Relaxed structures: CdSe0.3125Te0.6875/InAs0.4375P0.375Sb0.1875 on CdSe0.6875Te0.3125(110)

Each layer is strained to the substrate's lattice, and an alloy is one quasirandom cell.

Bulk InAs0.4375P0.375Sb0.1875, strained in its (110) plane (7 As, 16 In, 6 P and 3 Sb atoms), relaxed in r2SCAN+rVV10:
32
Lattice="8.8303 0 0 0 12.488 0 0 0 8.4795" pbc="T T T"
In 4.41 0.014 1.083
P 2.241 4.64 1.11
As 6.596 4.651 1.105
In 0.057 6.103 1.141
P 2.236 10.999 1.111
P 6.591 11 1.121
In 4.364 6.14 1.159
In 8.829 12.349 1.157
In 2.258 3.039 3.137
In 6.604 9.358 3.134
As 0.014 1.562 3.162
P 4.4 1.551 3.167
In 6.572 2.993 3.175
As 0.017 7.839 3.16
As 4.401 7.848 3.159
In 2.231 9.408 3.175
In 0.001 6.151 5.212
In 4.414 6.19 5.196
P 2.243 10.997 5.245
As 6.593 10.999 5.249
In 0.053 12.392 5.199
In 4.366 0.059 5.282
As 2.236 4.646 5.259
As 6.592 4.645 5.252
P 4.395 1.549 7.436
Sb 0.009 1.564 7.432
In 6.482 3.11 7.421
Sb 0.017 7.855 7.433
Sb 4.401 7.852 7.434
In 2.217 9.598 7.419
In 2.337 3.155 7.471
In 6.617 9.552 7.475

A superlattice of the two layers (14 As, 32 Cd, 32 In, 12 P, 6 Sb, 10 Se and 22 Te atoms), relaxed in r2SCAN:
128
Lattice="8.8303 0 0 0 12.488 0 0 0 35.5171" pbc="T T T"
Cd 4.413 0.229 0.904
Se 2.245 4.555 1.149
Cd 8.828 6.041 1.102
Se 6.591 4.544 1.184
Te 2.25 10.913 1.219
Te 6.573 10.92 1.207
Cd 4.423 6.149 1.284
Cd 8.825 0.105 1.389
Te 4.439 1.533 3.412
Cd 2.134 3.09 3.39
Te 8.808 7.605 3.442
Cd 6.685 3.187 3.516
Se 4.433 7.591 3.525
Cd 2.31 9.169 3.459
Cd 6.515 9.215 3.451
Se 8.8 1.587 3.581
Cd 4.407 0.019 5.771
Cd 0.006 0.082 5.763
Te 2.211 4.577 5.776
Se 6.614 4.586 5.794
Cd 8.74 6.146 5.818
Cd 4.499 6.179 5.764
Te 2.193 10.812 5.75
Te 6.635 10.826 5.759
Te 4.436 1.545 8.124
Cd 6.622 3.283 8.134
Cd 2.21 9.327 8.132
Cd 6.622 9.352 8.144
Te 8.811 1.542 8.175
Cd 2.211 3.213 8.237
Te 4.429 7.624 8.174
Te 8.818 7.636 8.167
Cd 4.424 0.011 10.458
Se 2.217 4.61 10.493
Se 6.612 4.583 10.476
Cd 8.817 6.048 10.469
Te 2.2 10.823 10.508
Te 6.633 10.824 10.516
Cd 8.824 0.062 10.567
Cd 4.428 6.103 10.55
Se 8.806 1.588 12.732
Cd 2.124 3.123 12.69
Se 4.429 7.6 12.749
Te 4.436 1.566 12.78
Cd 6.701 3.204 12.763
Te 8.817 7.616 12.782
Cd 2.308 9.183 12.795
Cd 6.523 9.212 12.802
Cd 0.009 0.057 14.892
Cd 4.494 6.172 14.982
Cd 4.406 0.004 15.103
Te 2.211 4.554 15.113
Se 6.617 4.577 15.057
Cd 8.747 6.142 15.15
Te 2.195 10.802 15.085
Te 6.635 10.817 15.1
Te 8.827 1.495 17.333
Te 4.424 7.755 17.332
Cd 6.631 3.292 17.412
Te 8.823 7.771 17.442
Te 4.419 1.514 17.482
Cd 2.196 3.257 17.625
Cd 2.222 9.529 17.627
Cd 6.609 9.543 17.639
As 6.622 4.722 19.607
P 2.213 4.739 19.678
In 4.376 6.151 19.677
P 2.216 10.997 19.694
P 6.615 11.001 19.7
In 8.829 12.359 19.683
In 0.043 6.147 19.761
In 4.417 12.379 19.824
As 0.017 1.626 21.64
As 4.4 7.913 21.645
P 4.398 1.611 21.738
In 2.26 3.111 21.667
In 6.571 3.059 21.666
As 0.018 7.907 21.73
In 6.617 9.407 21.714
In 2.218 9.463 21.762
In 4.417 6.247 23.695
In 0.052 12.468 23.711
As 2.242 4.697 23.801
As 6.588 4.688 23.772
In 8.828 6.186 23.754
P 2.244 11.068 23.808
As 6.592 11.068 23.804
In 4.369 0.13 23.855
Sb 0.009 1.632 25.962
P 4.398 1.621 25.991
In 2.34 3.219 26.015
In 6.481 3.18 25.962
Sb 0.016 7.905 25.964
Sb 4.403 7.9 25.955
In 2.217 9.649 25.96
In 6.618 9.606 26.01
In 4.413 0.069 28.093
P 2.242 4.702 28.131
As 6.599 4.711 28.133
P 2.236 11.064 28.116
P 6.593 11.063 28.123
In 0.061 6.164 28.158
In 4.366 6.204 28.187
In -0.001 12.42 28.18
In 2.255 3.091 30.149
In 6.607 9.423 30.124
As 0.015 1.602 30.22
P 4.401 1.607 30.163
In 6.576 3.049 30.203
As 0.017 7.908 30.168
As 4.401 7.912 30.2
In 2.227 9.474 30.167
As 2.23 4.735 32.233
In 8.829 6.226 32.224
P 2.243 11.064 32.241
As 6.595 11.068 32.233
In 4.371 0.122 32.275
As 6.599 4.73 32.264
In 4.415 6.263 32.263
In 0.052 12.472 32.309
In 6.619 9.443 34.295
In 2.217 9.494 34.26
P 4.402 1.677 34.35
In 6.51 3.141 34.377
In 2.314 3.161 34.355
Sb 0.019 7.814 34.498
Sb 0.007 1.605 34.59
Sb 4.401 7.808 34.578
